Relaxed structures: Im-3m Cr(110) on P42/nmc ZrO2(100)

3 cells of Cr(110) on 2 of ZrO2(100), with [1-11] along [001]; the film is strained by +1.8% and −0.5% in the plane and −0.7% along its normal. The learned potential PET-MAD placed the film on the substrate, for up to three pairs of terminations. DFT then relaxed up to 6 Å on each side of the interface, with the rest of the substrate held and the rest of the film rigid, and the same atoms of each slab alone.

The interface (Cr36O44Zr22), relaxed in r2SCAN+rVV10:
102
Lattice="0 5.2012 0 -7.1917 0 0 0 0 44.8" pbc="T T F"
O -5.395 0.977 7.099
O -1.799 0.977 7.099
O -5.395 3.428 7.154
O -1.799 3.428 7.154
Zr -3.596 2.107 7.438
Zr 0 2.107 7.438
Zr -5.393 4.759 8.704
Zr -1.797 4.759 8.704
O -7.19 0.749 8.957
O -3.594 0.749 8.957
O -3.597 3.389 8.991
O -0.001 3.389 8.991
O -5.396 4.185 10.767
O -1.8 4.185 10.767
O -5.393 1.598 10.922
O -1.797 1.598 10.922
Zr -7.189 2.546 10.925
Zr -3.593 2.546 10.925
Zr -5.394 0 12.609
Zr -1.798 0 12.609
O -3.596 1.041 12.609
O 0 1.041 12.609
O -3.596 3.642 12.609
O 0 3.642 12.609
O -5.394 1.559 14.407
O -1.798 1.559 14.407
Zr -3.596 2.601 14.407
Zr 0 2.601 14.407
O -5.394 4.16 14.407
O -1.798 4.16 14.407
Zr -5.394 0 16.205
Zr -1.798 0 16.205
O -3.596 1.041 16.205
O 0 1.041 16.205
O -3.596 3.642 16.205
O 0 3.642 16.205
O -5.394 1.559 18.003
O -1.798 1.559 18.003
Zr -3.596 2.601 18.003
Zr 0 2.601 18.003
O -5.394 4.16 18.003
O -1.798 4.16 18.003
Zr -5.394 0 19.801
Zr -1.798 0 19.801
O -3.596 1.041 19.801
O 0 1.041 19.801
O -3.596 3.642 19.801
O 0 3.642 19.801
O -1.824 4.089 21.528
O -1.876 1.473 21.585
Zr -0.141 2.564 21.578
Zr -3.644 2.669 21.608
O -5.458 1.657 21.743
O -5.13 4.309 21.665
O -7.162 3.858 23.184
Zr -1.87 5.129 23.367
Zr -5.615 0.125 23.51
O -0.212 1.29 23.453
O -3.219 3.481 23.488
O -3.633 0.936 23.645
Zr -0.087 2.825 25.063
O -5.428 3.957 25.138
O -5.638 1.374 25.239
Zr -3.917 2.488 25.173
O -1.26 4.616 25.229
O -1.803 2.037 26.057
Cr -0.984 0.282 27.089
Cr -5.644 1.23 27.35
Cr -5.701 3.785 27.392
Cr -3.203 2.008 27.643
Cr -3.305 4.619 27.609
Cr -0.888 2.933 27.663
Cr -6.888 2.011 29.539
Cr -6.891 4.651 29.527
Cr -4.513 0.3 29.569
Cr -2.086 1.152 29.619
Cr -4.519 2.881 29.586
Cr -2.091 3.775 29.625
Cr -5.702 3.758 31.648
Cr -0.892 0.295 31.663
Cr -5.7 1.155 31.658
Cr -3.302 2.024 31.668
Cr -0.892 2.895 31.663
Cr -3.303 4.625 31.669
Cr -4.498 0.29 33.744
Cr -2.101 1.157 33.744
Cr -6.895 2.024 33.744
Cr -4.498 2.891 33.744
Cr -2.101 3.757 33.744
Cr -6.895 4.624 33.744
Cr -0.902 0.29 35.816
Cr -5.697 1.157 35.816
Cr -3.3 2.024 35.816
Cr -0.902 2.891 35.816
Cr -5.697 3.757 35.816
Cr -3.3 4.624 35.816
Cr -4.498 0.29 37.888
Cr -2.101 1.157 37.888
Cr -6.895 2.024 37.888
Cr -4.498 2.891 37.888
Cr -2.101 3.757 37.888
Cr -6.895 4.624 37.888

The strained slab of Im-3m Cr(110) alone (Cr36), relaxed in r2SCAN+rVV10:
36
Lattice="0 5.2012 0 -7.1917 0 0 0 0 24" pbc="T T F"
Cr -0.748 0.45 6.82
Cr -5.542 1.317 6.82
Cr -3.145 2.184 6.82
Cr -0.748 3.051 6.82
Cr -5.542 3.917 6.82
Cr -3.145 4.784 6.82
Cr -4.344 0.45 8.892
Cr -1.946 1.317 8.892
Cr -6.741 2.184 8.892
Cr -4.344 3.051 8.892
Cr -1.946 3.917 8.892
Cr -6.741 4.784 8.892
Cr -0.748 0.45 10.964
Cr -5.542 1.317 10.964
Cr -3.145 2.184 10.964
Cr -0.748 3.051 10.964
Cr -5.542 3.917 10.964
Cr -3.145 4.784 10.964
Cr -4.344 0.45 13.036
Cr -1.946 1.317 13.036
Cr -6.741 2.184 13.036
Cr -4.344 3.051 13.036
Cr -1.946 3.917 13.036
Cr -6.741 4.784 13.036
Cr -0.748 0.45 15.108
Cr -5.542 1.317 15.108
Cr -3.145 2.184 15.108
Cr -0.748 3.051 15.108
Cr -5.542 3.917 15.108
Cr -3.145 4.784 15.108
Cr -4.344 0.45 17.18
Cr -1.946 1.317 17.18
Cr -6.741 2.184 17.18
Cr -4.344 3.051 17.18
Cr -1.946 3.917 17.18
Cr -6.741 4.784 17.18
